Relaxed structures from a DFT study of interstitial H at the threading edge (a-type) dislocation in GaN (P63mc)

They can include metastable forms and reference structures, such as a clean host or a free molecule. Learned potentials proposed many of the starting structures, and made any amorphous part.

The defect in the perfect supercell (Ga336HN336, charge -1), relaxed in r2SCAN:
673
Lattice="17.5099 -19.2996 0 20.6935 19.2996 0 0 0 10.3674" pbc="T T T"
Ga 15.9 -14.695 0.003
Ga 22.306 -14.695 0.003
Ga 1.593 -0.943 0.003
N 17.505 -17.466 1.941
N 19.103 -14.699 1.941
N 14.324 -11.945 1.949
N 17.505 -11.943 1.938
N 20.701 -11.943 1.939
N 23.881 -11.945 1.95
N 15.917 -9.188 1.948
N 19.103 -9.188 1.946
N 22.289 -9.187 1.948
N 17.511 -6.432 1.949
N 20.695 -6.431 1.95
N 6.37 -3.681 1.948
N 9.553 -3.678 1.949
N 31.835 -3.679 1.95
N 4.778 -0.928 1.938
N 7.963 -0.922 1.946
N 11.146 -0.92 1.949
N 30.243 -0.921 1.95
N 33.426 -0.922 1.947
N 36.611 -0.929 1.939
N 3.191 1.833 1.941
N 6.376 1.84 1.938
N 9.556 1.837 1.948
N 31.833 1.837 1.948
N 35.013 1.839 1.939
N 7.965 4.595 1.95
N 33.424 4.595 1.949
N 17.509 15.618 1.948
N 20.692 15.617 1.95
N 23.88 15.618 1.95
N 15.903 -14.697 1.956
N 22.302 -14.696 1.956
N 11.142 -11.948 1.95
N 9.552 -9.192 1.951
N 12.734 -9.19 1.95
N 25.471 -9.189 1.95
N 7.961 -6.436 1.95
N 11.144 -6.434 1.95
N 14.327 -6.432 1.95
N 23.879 -6.432 1.95
N 27.062 -6.433 1.951
N 30.244 -6.435 1.951
N 12.736 -3.676 1.95
N 15.92 -3.676 1.951
N 19.103 -3.675 1.951
N 22.286 -3.675 1.951
N 25.47 -3.676 1.951
N 28.652 -3.677 1.951
N 1.593 -0.939 1.956
N 14.329 -0.919 1.951
N 17.512 -0.919 1.952
N 20.695 -0.919 1.952
N 23.878 -0.919 1.952
N 27.06 -0.92 1.951
N 12.738 1.838 1.951
N 15.92 1.838 1.952
N 19.103 1.838 1.952
N 22.286 1.838 1.952
N 25.469 1.838 1.952
N 28.651 1.837 1.951
N 11.146 4.595 1.95
N 14.329 4.594 1.952
N 17.512 4.595 1.952
N 20.695 4.595 1.952
N 23.877 4.595 1.952
N 27.06 4.594 1.952
N 30.243 4.594 1.95
N 9.553 7.352 1.951
N 12.736 7.351 1.951
N 15.919 7.351 1.952
N 19.103 7.351 1.952
N 22.286 7.351 1.952
N 25.469 7.351 1.952
N 28.653 7.351 1.951
N 11.144 10.108 1.951
N 14.327 10.107 1.952
N 17.51 10.107 1.952
N 20.694 10.107 1.952
N 23.878 10.107 1.952
N 27.062 10.107 1.951
N 15.918 12.863 1.951
N 19.102 12.863 1.951
N 22.286 12.863 1.951
N 25.471 12.863 1.95
Ga 14.328 -15.625 2.592
Ga 17.507 -15.623 2.568
Ga 20.698 -15.623 2.567
Ga 12.738 -12.869 2.588
Ga 15.919 -12.868 2.592
Ga 19.103 -12.862 2.569
Ga 22.286 -12.868 2.593
Ga 11.145 -10.112 2.589
Ga 14.328 -10.112 2.588
Ga 17.511 -10.112 2.583
Ga 20.695 -10.112 2.583
Ga 23.877 -10.112 2.589
Ga 27.06 -10.112 2.589
Ga 9.552 -7.354 2.589
Ga 12.736 -7.354 2.589
Ga 15.919 -7.354 2.588
Ga 19.103 -7.354 2.587
Ga 22.286 -7.354 2.588
Ga 25.469 -7.354 2.589
Ga 28.653 -7.354 2.59
Ga 4.776 -4.595 2.589
Ga 7.96 -4.596 2.588
Ga 11.143 -4.596 2.589
Ga 14.327 -4.596 2.589
Ga 17.511 -4.596 2.589
Ga 20.694 -4.596 2.589
Ga 23.878 -4.596 2.59
Ga 27.062 -4.596 2.59
Ga 30.245 -4.596 2.589
Ga 3.185 -1.839 2.593
Ga 6.367 -1.839 2.583
Ga 9.551 -1.839 2.587
Ga 12.735 -1.839 2.589
Ga 15.919 -1.839 2.59
Ga 19.103 -1.839 2.59
Ga 22.286 -1.839 2.59
Ga 25.47 -1.839 2.59
Ga 28.654 -1.839 2.589
Ga 31.838 -1.839 2.587
Ga 35.022 -1.839 2.584
Ga 1.593 0.913 2.567
Ga 4.781 0.915 2.569
Ga 7.959 0.919 2.583
Ga 11.143 0.918 2.588
Ga 14.327 0.918 2.59
Ga 17.511 0.919 2.59
Ga 20.695 0.919 2.591
Ga 23.878 0.919 2.59
Ga 27.062 0.919 2.59
Ga 30.246 0.918 2.588
Ga 33.43 0.919 2.583
Ga 36.608 0.915 2.569
Ga 6.368 3.675 2.593
Ga 9.55 3.675 2.589
Ga 12.734 3.675 2.59
Ga 15.919 3.676 2.59
Ga 19.103 3.676 2.591
Ga 22.286 3.676 2.591
Ga 25.47 3.676 2.59
Ga 28.654 3.676 2.59
Ga 31.838 3.675 2.589
Ga 7.957 6.431 2.588
Ga 11.142 6.432 2.589
Ga 14.326 6.432 2.59
Ga 17.511 6.433 2.591
Ga 20.695 6.433 2.591
Ga 23.878 6.433 2.591
Ga 27.063 6.433 2.59
Ga 30.247 6.432 2.589
Ga 12.734 9.189 2.59
Ga 15.919 9.19 2.59
Ga 19.103 9.19 2.59
Ga 22.286 9.191 2.59
Ga 25.47 9.19 2.59
Ga 28.654 9.189 2.59
Ga 14.327 11.946 2.59
Ga 17.511 11.947 2.59
Ga 20.695 11.948 2.59
Ga 23.878 11.948 2.59
Ga 27.062 11.947 2.589
Ga 15.919 14.703 2.588
Ga 19.103 14.704 2.589
Ga 22.286 14.706 2.589
Ga 20.695 17.46 2.593
N 14.329 -15.626 4.544
N 17.51 -15.624 4.513
N 20.695 -15.624 4.513
N 12.736 -12.868 4.542
N 15.921 -12.869 4.544
N 22.285 -12.869 4.545
N 19.103 -12.843 4.511
N 11.144 -10.111 4.542
N 14.327 -10.111 4.542
N 17.509 -10.103 4.536
N 20.696 -10.102 4.536
N 23.878 -10.11 4.542
N 27.061 -10.111 4.543
N 9.553 -7.355 4.542
N 12.736 -7.353 4.542
N 25.47 -7.353 4.543
N 28.653 -7.354 4.543
N 15.919 -7.349 4.541
N 19.103 -7.348 4.54
N 22.287 -7.349 4.541
N 4.776 -4.597 4.542
N 7.963 -4.599 4.541
N 11.146 -4.597 4.542
N 14.328 -4.595 4.542
N 17.511 -4.593 4.542
N 20.695 -4.593 4.542
N 23.878 -4.594 4.543
N 27.061 -4.596 4.543
N 30.243 -4.598 4.542
N 3.184 -1.837 4.545
N 6.374 -1.845 4.536
N 9.556 -1.841 4.54
N 12.738 -1.839 4.542
N 15.92 -1.838 4.543
N 19.103 -1.837 4.543
N 22.286 -1.837 4.543
N 25.469 -1.838 4.543
N 28.651 -1.84 4.543
N 31.833 -1.842 4.54
N 35.015 -1.845 4.536
N 1.593 0.917 4.513
N 4.798 0.905 4.511
N 7.968 0.916 4.536
N 11.148 0.918 4.541
N 14.329 0.919 4.543
N 17.512 0.919 4.543
N 20.695 0.919 4.544
N 23.877 0.919 4.544
N 27.06 0.918 4.543
N 30.241 0.917 4.541
N 33.421 0.915 4.536
N 36.591 0.905 4.511
N 6.366 3.674 4.545
N 9.552 3.675 4.542
N 12.736 3.676 4.543
N 15.92 3.676 4.544
N 19.103 3.676 4.544
N 22.286 3.676 4.544
N 25.469 3.676 4.544
N 28.653 3.676 4.543
N 31.837 3.675 4.542
N 7.959 6.432 4.542
N 11.143 6.432 4.543
N 14.327 6.433 4.543
N 17.511 6.433 4.544
N 20.695 6.433 4.544
N 23.878 6.433 4.544
N 27.061 6.433 4.543
N 30.245 6.432 4.543
N 12.735 9.189 4.543
N 15.919 9.189 4.544
N 19.103 9.189 4.544
N 22.286 9.189 4.544
N 25.47 9.189 4.543
N 28.653 9.189 4.543
N 14.326 11.945 4.543
N 17.511 11.946 4.543
N 20.695 11.946 4.543
N 23.878 11.946 4.543
N 27.062 11.946 4.543
N 15.916 14.7 4.541
N 19.102 14.703 4.542
N 22.286 14.704 4.542
N 20.695 17.462 4.545
Ga 17.498 -17.471 5.141
Ga 19.103 -14.691 5.141
Ga 3.198 1.829 5.141
Ga 15.937 -14.716 5.195
Ga 22.268 -14.716 5.196
Ga 11.148 -11.951 5.181
Ga 14.333 -11.954 5.182
Ga 23.872 -11.954 5.183
Ga 17.513 -11.947 5.175
Ga 20.692 -11.947 5.175
Ga 9.554 -9.193 5.181
Ga 12.738 -9.194 5.181
Ga 15.92 -9.191 5.179
Ga 19.103 -9.191 5.177
Ga 22.286 -9.191 5.179
Ga 25.467 -9.194 5.181
Ga 7.961 -6.435 5.181
Ga 11.145 -6.435 5.181
Ga 14.327 -6.434 5.18
Ga 17.511 -6.434 5.18
Ga 20.694 -6.434 5.18
Ga 23.878 -6.434 5.181
Ga 27.061 -6.435 5.181
Ga 30.244 -6.435 5.181
Ga 6.369 -3.677 5.179
Ga 9.552 -3.678 5.18
Ga 12.736 -3.677 5.181
Ga 15.919 -3.677 5.181
Ga 19.103 -3.677 5.181
Ga 22.286 -3.677 5.181
Ga 25.47 -3.677 5.181
Ga 28.653 -3.677 5.181
Ga 31.837 -3.678 5.18
Ga 1.593 -0.899 5.196
Ga 4.779 -0.919 5.175
Ga 7.96 -0.92 5.177
Ga 11.144 -0.92 5.18
Ga 14.327 -0.92 5.181
Ga 17.511 -0.919 5.182
Ga 20.694 -0.919 5.182
Ga 23.878 -0.919 5.182
Ga 27.062 -0.92 5.181
Ga 30.245 -0.92 5.18
Ga 33.429 -0.92 5.177
Ga 36.61 -0.919 5.175
Ga 6.369 1.834 5.175
Ga 9.552 1.836 5.179
Ga 12.735 1.837 5.181
Ga 15.919 1.838 5.182
Ga 19.103 1.838 5.182
Ga 22.286 1.838 5.182
Ga 25.47 1.838 5.182
Ga 28.653 1.837 5.181
Ga 31.837 1.837 5.179
Ga 35.02 1.834 5.175
Ga 7.952 4.591 5.183
Ga 11.14 4.593 5.181
Ga 14.326 4.594 5.182
Ga 17.51 4.595 5.182
Ga 20.695 4.595 5.183
Ga 23.879 4.595 5.182
Ga 27.063 4.595 5.182
Ga 30.249 4.594 5.181
Ga 33.436 4.591 5.183
Ga 9.547 7.349 5.181
Ga 12.733 7.35 5.182
Ga 15.918 7.352 5.182
Ga 19.103 7.353 5.182
Ga 22.287 7.353 5.182
Ga 25.471 7.352 5.182
Ga 28.656 7.351 5.182
Ga 11.141 10.107 5.181
Ga 14.326 10.108 5.182
Ga 17.511 10.11 5.182
Ga 20.695 10.111 5.182
Ga 23.878 10.111 5.182
Ga 27.062 10.109 5.182
Ga 15.918 12.865 5.181
Ga 19.103 12.868 5.181
Ga 22.286 12.87 5.181
Ga 25.47 12.868 5.181
Ga 17.51 15.622 5.179
Ga 20.696 15.63 5.183
Ga 23.877 15.63 5.183
N 17.433 -17.508 7.053
N 15.951 -14.724 7.143
N 22.253 -14.725 7.144
N 19.103 -14.616 7.054
N 14.331 -11.952 7.134
N 23.874 -11.952 7.134
N 11.145 -11.95 7.134
N 17.502 -11.926 7.127
N 20.704 -11.926 7.127
N 9.553 -9.193 7.134
N 12.736 -9.192 7.134
N 15.915 -9.183 7.131
N 19.103 -9.183 7.13
N 22.291 -9.182 7.132
N 25.469 -9.192 7.134
N 7.962 -6.438 7.134
N 11.145 -6.435 7.134
N 14.326 -6.431 7.133
N 17.51 -6.43 7.133
N 20.696 -6.43 7.133
N 23.88 -6.43 7.134
N 27.061 -6.434 7.135
N 30.244 -6.436 7.135
N 6.374 -3.686 7.132
N 9.555 -3.68 7.133
N 12.736 -3.676 7.134
N 15.919 -3.675 7.134
N 19.103 -3.674 7.135
N 22.287 -3.675 7.135
N 25.47 -3.675 7.135
N 28.652 -3.678 7.135
N 31.834 -3.68 7.133
N 1.593 -0.882 7.144
N 4.791 -0.94 7.127
N 7.967 -0.924 7.13
N 11.147 -0.92 7.133
N 14.329 -0.919 7.135
N 17.512 -0.918 7.135
N 20.695 -0.918 7.135
N 23.878 -0.919 7.135
N 27.06 -0.919 7.135
N 30.241 -0.921 7.133
N 33.422 -0.924 7.13
N 36.597 -0.94 7.127
N 3.263 1.792 7.053
N 6.393 1.834 7.127
N 9.562 1.837 7.132
N 12.74 1.838 7.134
N 15.921 1.838 7.135
N 19.103 1.838 7.136
N 22.286 1.838 7.136
N 25.468 1.838 7.135
N 28.649 1.838 7.134
N 31.827 1.837 7.132
N 34.996 1.833 7.127
N 7.955 4.593 7.134
N 11.143 4.594 7.134
N 14.328 4.595 7.135
N 17.511 4.595 7.136
N 20.695 4.595 7.136
N 23.878 4.595 7.136
N 27.061 4.595 7.135
N 30.245 4.594 7.134
N 33.433 4.592 7.134
N 9.551 7.35 7.135
N 12.735 7.351 7.135
N 15.919 7.351 7.136
N 19.103 7.351 7.136
N 22.286 7.352 7.136
N 25.47 7.351 7.136
N 28.654 7.351 7.135
N 11.143 10.107 7.135
N 14.326 10.107 7.135
N 17.511 10.108 7.135
N 20.694 10.108 7.135
N 23.878 10.108 7.135
N 27.062 10.108 7.135
N 15.917 12.861 7.134
N 19.103 12.865 7.135
N 22.286 12.866 7.135
N 25.47 12.865 7.134
N 17.505 15.614 7.132
N 20.695 15.627 7.135
N 23.877 15.627 7.134
Ga 19.103 -12.845 7.75
Ga 4.796 0.906 7.749
Ga 36.593 0.906 7.749
Ga 17.618 -15.687 7.792
Ga 20.586 -15.688 7.793
Ga 14.353 -15.626 7.766
Ga 12.742 -12.872 7.772
Ga 15.933 -12.889 7.766
Ga 22.272 -12.89 7.766
Ga 11.146 -10.113 7.772
Ga 14.331 -10.116 7.77
Ga 17.508 -10.104 7.769
Ga 20.698 -10.104 7.769
Ga 23.874 -10.116 7.771
Ga 27.059 -10.113 7.773
Ga 9.553 -7.355 7.773
Ga 12.737 -7.356 7.772
Ga 15.918 -7.351 7.772
Ga 19.103 -7.352 7.771
Ga 22.288 -7.351 7.772
Ga 25.469 -7.355 7.773
Ga 28.652 -7.355 7.773
Ga 4.773 -4.59 7.771
Ga 7.962 -4.599 7.772
Ga 11.144 -4.597 7.772
Ga 14.327 -4.595 7.773
Ga 17.511 -4.595 7.773
Ga 20.695 -4.595 7.773
Ga 23.878 -4.595 7.773
Ga 27.061 -4.597 7.773
Ga 30.244 -4.597 7.773
Ga 3.172 -1.816 7.766
Ga 6.372 -1.846 7.769
Ga 9.553 -1.84 7.771
Ga 12.736 -1.839 7.772
Ga 15.919 -1.838 7.773
Ga 19.103 -1.838 7.774
Ga 22.286 -1.838 7.774
Ga 25.47 -1.838 7.774
Ga 28.653 -1.839 7.773
Ga 31.835 -1.84 7.771
Ga 35.017 -1.846 7.769
Ga 7.967 0.917 7.769
Ga 11.146 0.918 7.772
Ga 14.328 0.919 7.773
Ga 17.511 0.919 7.774
Ga 20.695 0.919 7.774
Ga 23.878 0.919 7.774
Ga 27.061 0.919 7.774
Ga 30.243 0.918 7.772
Ga 33.422 0.917 7.769
Ga 1.593 1.044 7.794
Ga 6.342 3.674 7.766
Ga 9.544 3.675 7.771
Ga 12.733 3.676 7.773
Ga 15.918 3.676 7.774
Ga 19.103 3.676 7.774
Ga 22.287 3.676 7.774
Ga 25.471 3.676 7.774
Ga 28.656 3.676 7.773
Ga 31.844 3.675 7.771
Ga 7.953 6.428 7.772
Ga 11.14 6.431 7.773
Ga 14.326 6.432 7.774
Ga 17.511 6.433 7.774
Ga 20.695 6.434 7.774
Ga 23.879 6.434 7.774
Ga 27.063 6.433 7.774
Ga 30.248 6.432 7.773
Ga 12.734 9.188 7.774
Ga 15.919 9.19 7.774
Ga 19.103 9.191 7.774
Ga 22.287 9.191 7.774
Ga 25.47 9.191 7.774
Ga 28.655 9.189 7.773
Ga 14.326 11.945 7.773
Ga 17.512 11.948 7.773
Ga 20.695 11.95 7.773
Ga 23.878 11.95 7.773
Ga 27.061 11.948 7.772
Ga 15.918 14.701 7.772
Ga 19.106 14.71 7.771
Ga 22.286 14.711 7.772
Ga 20.707 17.483 7.766
H 19.103 -16.544 8.417
N 14.314 -15.623 9.721
N 12.733 -12.866 9.726
N 15.911 -12.857 9.721
N 19.103 -12.864 9.711
N 22.295 -12.857 9.721
N 11.143 -10.11 9.726
N 14.325 -10.105 9.724
N 17.51 -10.104 9.722
N 20.696 -10.104 9.722
N 23.881 -10.105 9.724
N 27.062 -10.109 9.726
N 9.553 -7.354 9.726
N 12.735 -7.352 9.726
N 25.47 -7.351 9.726
N 28.653 -7.353 9.727
N 15.919 -7.35 9.725
N 19.103 -7.349 9.724
N 22.287 -7.349 9.725
N 4.78 -4.602 9.724
N 7.963 -4.599 9.725
N 11.145 -4.597 9.726
N 14.328 -4.595 9.726
N 17.511 -4.594 9.726
N 20.695 -4.593 9.726
N 23.878 -4.594 9.727
N 27.061 -4.596 9.727
N 30.243 -4.597 9.726
N 3.19 -1.852 9.721
N 6.373 -1.843 9.722
N 9.555 -1.841 9.724
N 12.738 -1.839 9.726
N 15.92 -1.838 9.727
N 19.103 -1.837 9.727
N 22.286 -1.837 9.727
N 25.469 -1.838 9.727
N 28.651 -1.84 9.726
N 31.833 -1.841 9.725
N 35.016 -1.843 9.722
N 4.779 0.916 9.711
N 7.966 0.916 9.722
N 11.148 0.918 9.725
N 14.329 0.919 9.727
N 17.512 0.919 9.727
N 20.695 0.919 9.727
N 23.877 0.919 9.727
N 27.059 0.918 9.727
N 30.241 0.917 9.726
N 33.423 0.916 9.722
N 36.609 0.916 9.711
N 6.382 3.677 9.721
N 9.558 3.675 9.724
N 12.738 3.675 9.726
N 15.92 3.676 9.727
N 19.103 3.676 9.728
N 22.286 3.676 9.728
N 25.469 3.676 9.727
N 28.651 3.675 9.726
N 31.831 3.675 9.724
N 7.963 6.434 9.726
N 11.145 6.433 9.726
N 14.328 6.432 9.727
N 17.511 6.432 9.728
N 20.694 6.432 9.728
N 23.878 6.432 9.727
N 27.061 6.432 9.727
N 30.244 6.432 9.726
N 12.735 9.189 9.727
N 15.919 9.188 9.727
N 19.102 9.189 9.727
N 22.286 9.189 9.727
N 25.47 9.189 9.727
N 28.653 9.189 9.726
N 14.326 11.945 9.727
N 17.509 11.944 9.726
N 20.694 11.944 9.727
N 23.878 11.944 9.726
N 27.063 11.944 9.726
N 15.916 14.701 9.726
N 19.099 14.698 9.725
N 22.286 14.699 9.726
N 20.689 17.447 9.721
N 17.468 -15.6 9.768
N 20.738 -15.6 9.768
N 1.593 0.867 9.769
Ga 17.52 -17.458 10.351
Ga 19.103 -14.716 10.351
Ga 17.511 -11.953 10.352
Ga 20.695 -11.953 10.352
Ga 11.145 -11.949 10.364
Ga 14.328 -11.946 10.362
Ga 23.877 -11.946 10.362
Ga 9.553 -9.192 10.365
Ga 12.736 -9.191 10.364
Ga 15.92 -9.192 10.362
Ga 19.103 -9.192 10.36
Ga 22.286 -9.192 10.362
Ga 25.469 -9.191 10.364
Ga 7.961 -6.435 10.364
Ga 11.144 -6.434 10.364
Ga 14.327 -6.434 10.364
Ga 17.511 -6.434 10.363
Ga 20.694 -6.434 10.364
Ga 23.878 -6.434 10.365
Ga 27.061 -6.434 10.365
Ga 30.245 -6.435 10.365
Ga 6.368 -3.677 10.362
Ga 9.552 -3.677 10.363
Ga 12.736 -3.677 10.364
Ga 15.919 -3.677 10.365
Ga 19.103 -3.677 10.365
Ga 22.286 -3.677 10.365
Ga 25.47 -3.677 10.365
Ga 28.653 -3.677 10.365
Ga 31.837 -3.677 10.364
Ga 4.773 -0.919 10.352
Ga 7.959 -0.92 10.36
Ga 11.143 -0.92 10.363
Ga 14.327 -0.92 10.365
Ga 17.511 -0.919 10.365
Ga 20.694 -0.919 10.366
Ga 23.878 -0.919 10.366
Ga 27.062 -0.92 10.365
Ga 30.245 -0.92 10.364
Ga 33.43 -0.92 10.361
Ga 36.616 -0.919 10.352
Ga 3.175 1.842 10.351
Ga 6.365 1.839 10.352
Ga 9.551 1.837 10.362
Ga 12.735 1.837 10.365
Ga 15.919 1.838 10.366
Ga 19.103 1.838 10.366
Ga 22.286 1.838 10.366
Ga 25.47 1.838 10.366
Ga 28.654 1.837 10.365
Ga 31.838 1.837 10.362
Ga 35.024 1.839 10.352
Ga 7.962 4.592 10.362
Ga 11.143 4.593 10.364
Ga 14.327 4.594 10.365
Ga 17.511 4.595 10.366
Ga 20.695 4.595 10.366
Ga 23.878 4.595 10.366
Ga 27.062 4.595 10.365
Ga 30.245 4.594 10.364
Ga 33.427 4.592 10.362
Ga 9.55 7.35 10.364
Ga 12.734 7.351 10.365
Ga 15.918 7.351 10.366
Ga 19.103 7.352 10.366
Ga 22.286 7.352 10.366
Ga 25.47 7.352 10.366
Ga 28.655 7.351 10.365
Ga 11.142 10.108 10.365
Ga 14.326 10.108 10.365
Ga 17.51 10.109 10.365
Ga 20.695 10.11 10.366
Ga 23.878 10.11 10.365
Ga 27.063 10.108 10.365
Ga 15.918 12.865 10.365
Ga 19.102 12.866 10.364
Ga 22.286 12.867 10.365
Ga 25.471 12.865 10.364
Ga 17.511 15.623 10.363
Ga 20.692 15.621 10.362
Ga 23.881 15.621 10.362
